Relaxed surfaces of NdCoAsO (P4/nmm)

Miller indices refer to the conventional cell with roughly a = 4.1 Å, c = 8.1 Å. A slab's termination, or an adsorbate's site, needn't be the most stable one. Unless it was free, the lattice is the bulk crystal's, which may come from another functional.

A (111) slab (8 As, 8 Co, 8 Nd and 8 O atoms, net moment 5.7 μB), relaxed in r2SCAN:
32
Lattice="5.6619 0 0 2.831 8.7338 0 0 0 26.2324" pbc="T T F"
O 4.169 2.875 7.843
As 2.899 8.347 8.128
Nd 3.014 1.253 8.673
Nd 5.454 3.639 9.373
Co 4.105 6.933 9.449
Co 7.249 6.999 9.43
O 1.418 2.127 10.215
As 2.796 5.243 10.171
O 4.237 2.046 10.459
As 5.667 7.539 10.944
Nd 5.704 0.513 11.349
Co 4.23 5.933 11.862
Co 7.087 5.953 11.877
Nd 2.79 2.714 12.122
As 5.656 4.348 12.704
O 1.418 1.157 13.098
O 4.244 1.153 13.135
As 2.837 6.696 13.528
Nd 5.703 8.33 14.11
Co 4.262 5.111 14.37
Co 7.068 5.092 14.356
Nd 5.62 1.798 14.884
As 2.826 3.505 15.289
O 1.425 0.265 15.774
O 4.244 0.183 16.018
As 5.697 5.802 16.062
Co 6.905 4.045 16.803
Co 4.388 4.111 16.783
Nd 3.039 7.405 16.86
Nd 2.648 1.058 17.56
As 5.594 2.697 18.105
O 4.324 8.169 18.389

A (210) slab (12 As, 12 Co, 12 Nd and 12 O atoms, net moment 7.9 μB), relaxed in r2SCAN:
48
Lattice="8.2622 0 0 0 8.9523 0 0 0 27.1579" pbc="T T F"
O 3.826 0.156 7.863
As 7.229 5.109 7.923
Nd 5.195 7.616 8.653
Co 8.037 3.309 8.99
As 7.223 1.216 9.446
Nd 2.781 1.094 9.462
O 4.157 5.807 9.554
Co 8.188 5.703 9.89
Nd 5.381 4.124 10.414
O 4.04 8.439 10.485
As 1.196 3.953 10.59
Co 8.229 8.492 10.633
O 4.111 2.25 11.045
Nd 2.941 6.605 11.334
Co 8.238 2.113 11.374
As 7.033 6.757 11.488
Nd 5.273 0.462 12.17
As 1.254 0.396 12.274
O 4.199 4.899 12.255
Co 8.238 4.934 12.347
Nd 2.969 3.111 13.049
As 7.034 3.086 13.081
Co 0.014 7.645 13.22
O 4.114 7.585 13.185
Co 8.248 1.307 13.938
O 4.148 1.367 13.973
Nd 5.293 5.841 14.109
As 1.228 5.866 14.077
Co 0.024 4.018 14.811
O 4.064 4.053 14.902
As 7.009 8.556 14.884
Nd 2.989 8.49 14.988
As 1.229 2.195 15.67
Nd 5.321 2.347 15.824
Co 0.025 6.839 15.783
O 4.152 6.702 16.113
Co 0.033 0.46 16.525
As 7.067 4.999 16.568
O 4.222 0.513 16.673
Nd 2.881 4.828 16.744
Co 0.075 3.249 17.268
O 4.106 3.145 17.604
As 1.039 7.736 17.712
Nd 5.481 7.858 17.696
Co 0.225 5.643 18.168
Nd 3.067 1.336 18.505
As 1.033 3.843 19.235
O 4.436 8.796 19.295

A (111) slab (8 As, 8 Co, 8 Nd and 8 O atoms, net moment 8 μB), relaxed in r2SCAN with the first 12 atoms held:
32
Lattice="5.6619 0 0 2.831 8.7338 0 0 0 25.845" pbc="T T F"
As 2.831 5.346 11.403
O 1.415 2.073 11.777
O 4.246 2.073 11.777
As 5.662 7.533 12.152
Nd 5.662 0.483 12.729
Co 4.246 5.981 13.116
Co 7.077 5.981 13.116
Nd 2.831 2.745 13.504
As 5.662 4.429 14.081
O 1.415 1.155 14.455
O 4.246 1.155 14.455
As 2.831 6.615 14.83
Co 4.254 7.763 8.036
Co 7.07 7.763 8.036
Nd 2.831 4.608 8.4
As 5.662 6.117 8.705
O 1.474 3.073 9.08
O 4.187 3.073 9.08
As 2.831 8.536 9.617
Nd 2.831 1.475 10.019
Co 4.262 6.869 10.47
Co 7.062 6.869 10.47
Nd 5.662 3.62 10.733
Nd 5.662 8.324 15.511
Co 4.254 5.061 15.788
Co 7.07 5.061 15.788
Nd 5.662 1.767 16.203
As 2.831 3.599 16.749
O 1.347 0.142 17.151
O 4.314 0.142 17.151
As 5.662 5.629 17.466
Nd 2.831 7.296 17.756

A (211) slab (12 As, 12 Co, 12 Nd and 12 O atoms, net moment 12.5 μB), relaxed in r2SCAN with the first 22 atoms held:
48
Lattice="8.9523 0 0 -3.5809 8.454 0 0 0 26.8939" pbc="T T F"
Co 4.924 1.612 11.26
O -1.343 5.839 11.26
As 0.448 0.482 11.504
As 3.133 2.931 11.89
Co 7.609 1.801 12.135
O 1.343 6.028 12.135
Nd 5.819 4.86 12.388
Nd -0.448 7.386 12.756
Co 1.343 1.991 13.01
O 4.029 6.218 13.01
As 5.819 0.861 13.254
As -0.448 3.31 13.64
Co 4.029 2.18 13.884
O -2.238 6.407 13.884
Nd 2.238 5.239 14.138
Nd 4.924 7.765 14.506
Co 6.714 2.37 14.759
O 0.448 6.597 14.759
As 2.238 1.241 15.004
As 4.924 3.689 15.39
Co 0.448 2.56 15.634
O 3.133 6.787 15.634
O 5.617 5.48 7.872
As 1.425 2.062 8.386
Nd 4.115 4.262 8.873
Nd -2.402 6.789 9.291
O 2.259 5.416 9.525
Co -0.265 1.589 9.738
As 4.004 0.16 9.788
As 6.684 2.535 10.114
Co 2.264 1.417 10.413
O 4.893 5.75 10.442
Nd 0.553 4.455 10.659
Nd 3.044 7.026 11
Nd -1.289 5.632 15.888
Nd 1.234 8.155 16.238
Co 3.146 2.749 16.535
O 5.827 6.885 16.465
As 7.582 1.374 16.715
As 1.353 4.301 17.071
Co 5.813 2.732 17.241
O -0.469 7.222 17.382
Nd 4.172 5.826 17.618
Co -0.395 3.034 17.929
Nd -2.343 8.296 18.102
As 4.106 2.148 18.63
Co 1.912 2.857 18.745
O 5.123 7.06 19.084

A (211) slab (12 As, 12 Co, 12 Nd and 12 O atoms, net moment 12.2 μB), relaxed in r2SCAN:
48
Lattice="8.9523 0 0 -3.5809 8.454 0 0 0 25.6336" pbc="T T F"
As 4.779 1.469 7.787
O 2.731 5.12 7.906
Co 0.845 0.515 8.501
Nd 7.426 3.437 8.515
Nd 1.356 6.505 8.681
O 5.89 4.913 8.775
As 4.061 8.349 9.048
Co 3.104 0.968 9.174
O -0.427 5.208 9.496
Nd 3.859 4.27 9.576
As 1.361 2.368 9.672
Co 5.768 0.974 9.818
Nd -2.29 6.497 10.274
O 2.182 5.624 10.62
Co -0.422 1.261 10.709
As 3.978 0.05 11.047
As 6.708 2.584 11.28
O 4.871 5.635 11.413
Co 2.213 1.43 11.6
Nd 0.474 4.547 11.71
Nd 3.18 7.017 12.187
O -1.352 5.826 12.303
Co 4.903 1.637 12.405
As 0.448 0.409 12.661
As 3.133 3.004 12.972
Co 7.63 1.776 13.229
O 1.352 6.041 13.33
Nd 5.772 4.849 13.447
Nd -0.474 7.319 13.923
Co 1.367 1.982 14.033
O 4.081 6.232 14.221
As 5.825 0.829 14.354
As -0.397 3.362 14.587
Co 4.003 2.151 14.925
O -2.182 6.242 15.013
Nd 2.29 5.37 15.359
Co 6.765 2.439 15.816
As 2.22 1.045 15.961
O 0.427 6.658 16.137
Nd 5.094 7.597 16.058
Co 0.477 2.445 16.459
As 4.891 3.518 16.586
O 3.062 6.954 16.859
Nd -1.356 5.361 16.953
Co 2.736 2.898 17.133
Nd 1.526 8.429 17.118
O -2.731 6.747 17.728
As 7.754 1.944 17.847
